Relaxed structures: P6/mmm HfB2(10-11) on Fm-3m HfN(100)

3 cells of HfB2(10-11) on 4 of HfN(100), with [01-1-1] along [011]; the film is strained by +2.4% and −3.9% in the plane and +0.4% along its normal. The learned potential PET-MAD placed the film on the substrate, for up to three pairs of terminations. DFT then relaxed up to 6 Å on each side of the interface, with the rest of the substrate held and the rest of the film rigid, and the same atoms of each slab alone.

The interface (36 B, 42 Hf and 24 N atoms), relaxed in r2SCAN+rVV10:
102
Lattice="6.3839 0 0 0 6.3839 0 0 0 38.4" pbc="T T F"
N 0.007 0 6.647
N 3.199 0 6.647
N 0.007 3.192 6.647
N 3.199 3.192 6.647
Hf 1.601 1.596 6.849
Hf 4.793 1.596 6.849
Hf 1.601 4.788 6.849
Hf 4.793 4.788 6.849
N 1.6 1.595 8.987
N 4.792 1.595 8.987
Hf 0.002 3.191 9.008
Hf 3.194 3.191 9.008
N 1.6 4.787 8.987
N 4.792 4.787 8.987
Hf 0.002 6.383 9.008
Hf 3.194 6.383 9.008
N 0 0 11.26
N 3.192 0 11.26
Hf 1.596 1.596 11.26
Hf 4.788 1.596 11.26
N 0 3.192 11.26
N 3.192 3.192 11.26
Hf 1.596 4.788 11.26
Hf 4.788 4.788 11.26
Hf 3.198 0.01 13.545
Hf 6.377 0.007 13.502
N 1.59 1.597 13.494
N 4.788 1.595 13.506
Hf 3.192 3.191 13.516
Hf 6.374 3.186 13.545
N 1.592 4.791 13.496
N 4.787 4.793 13.494
N 3.185 0.005 15.831
N 6.38 0.004 15.817
Hf 1.593 1.596 15.774
Hf 4.784 1.599 15.78
N 3.181 3.203 15.849
N 6.379 3.199 15.831
Hf 1.579 4.804 15.806
Hf 4.788 4.79 15.774
N 1.622 1.612 17.901
N 4.771 4.761 17.901
Hf 3.278 0.049 18.043
Hf 6.335 3.106 18.043
N 1.564 4.819 17.984
N 4.786 1.598 18.107
Hf 3.113 3.271 18.343
Hf 0.056 6.328 18.582
B 0.718 1.416 20.564
B 2.858 3.526 20.639
B 4.968 5.666 20.564
Hf 4.677 1.707 20.76
Hf 0.442 3.86 20.944
Hf 2.524 5.942 20.944
B 0.078 6.306 21.133
B 2.212 2.025 21.16
B 4.359 4.172 21.16
B 3.02 1.238 22.638
B 5.146 3.364 22.638
B 0.877 5.507 22.669
Hf 0.552 1.57 23.003
Hf 2.697 3.686 23.013
Hf 4.814 5.832 23.003
B 4.488 1.896 23.337
B 0.227 4.024 23.357
B 2.359 6.156 23.357
B 5.277 1.107 24.8
B 1.023 3.232 24.804
B 3.152 5.361 24.804
Hf 2.825 1.437 25.152
Hf 4.948 3.56 25.152
Hf 0.693 5.691 25.152
B 0.356 1.771 25.509
B 2.484 3.9 25.509
B 4.612 6.027 25.509
B 1.166 0.962 26.948
B 3.294 3.091 26.948
B 5.422 5.218 26.948
Hf 5.076 1.31 27.293
Hf 0.82 3.438 27.293
Hf 2.948 5.566 27.293
B 2.62 1.636 27.645
B 4.748 3.764 27.645
B 0.492 5.892 27.645
B 3.417 0.838 29.102
B 5.545 2.966 29.102
B 1.289 5.094 29.102
Hf 0.959 1.169 29.408
Hf 3.087 3.297 29.408
Hf 5.215 5.425 29.408
B 4.893 1.491 29.781
B 0.637 3.619 29.781
B 2.765 5.747 29.781
B 5.723 0.662 31.317
B 1.467 2.79 31.317
B 3.595 4.918 31.317
Hf 3.26 1 31.548
Hf 5.388 3.128 31.548
Hf 1.132 5.256 31.548
B 0.852 1.276 31.804
B 2.98 3.404 31.804
B 5.108 5.532 31.804

The strained slab of P6/mmm HfB2(10-11) alone (36 B and 18 Hf atoms), relaxed in r2SCAN+rVV10:
54
Lattice="6.3839 0 0 0 6.3839 0 0 0 25.6" pbc="T T F"
B 0.636 1.492 7.184
B 2.764 3.62 7.184
B 4.892 5.748 7.184
Hf 4.646 1.738 7.444
Hf 0.39 3.866 7.444
Hf 2.518 5.994 7.444
B 2.159 2.097 7.69
B 4.287 4.225 7.69
B 0.031 6.353 7.69
B 2.989 1.267 9.207
B 5.118 3.395 9.207
B 0.862 5.523 9.207
Hf 0.537 1.591 9.604
Hf 2.665 3.719 9.604
Hf 4.793 5.847 9.604
B 4.462 1.923 9.908
B 0.206 4.051 9.908
B 2.334 6.179 9.908
B 5.257 1.127 11.379
B 1.001 3.255 11.379
B 3.129 5.383 11.379
Hf 2.803 1.453 11.723
Hf 4.931 3.581 11.723
Hf 0.675 5.709 11.723
B 0.335 1.792 12.082
B 2.463 3.92 12.082
B 4.591 6.048 12.082
B 1.145 0.983 13.521
B 3.273 3.111 13.521
B 5.401 5.239 13.521
Hf 5.056 1.331 13.866
Hf 0.8 3.458 13.866
Hf 2.928 5.586 13.866
B 2.599 1.657 14.218
B 4.727 3.785 14.218
B 0.471 5.913 14.218
B 3.396 0.859 15.675
B 5.524 2.987 15.675
B 1.268 5.115 15.675
Hf 0.939 1.19 15.981
Hf 3.067 3.317 15.981
Hf 5.195 5.445 15.981
B 4.872 1.512 16.354
B 0.616 3.64 16.354
B 2.744 5.768 16.354
B 5.702 0.683 17.89
B 1.446 2.811 17.89
B 3.574 4.939 17.89
Hf 3.239 1.021 18.121
Hf 5.367 3.149 18.121
Hf 1.111 5.277 18.121
B 0.831 1.297 18.377
B 2.959 3.425 18.377
B 5.087 5.553 18.377
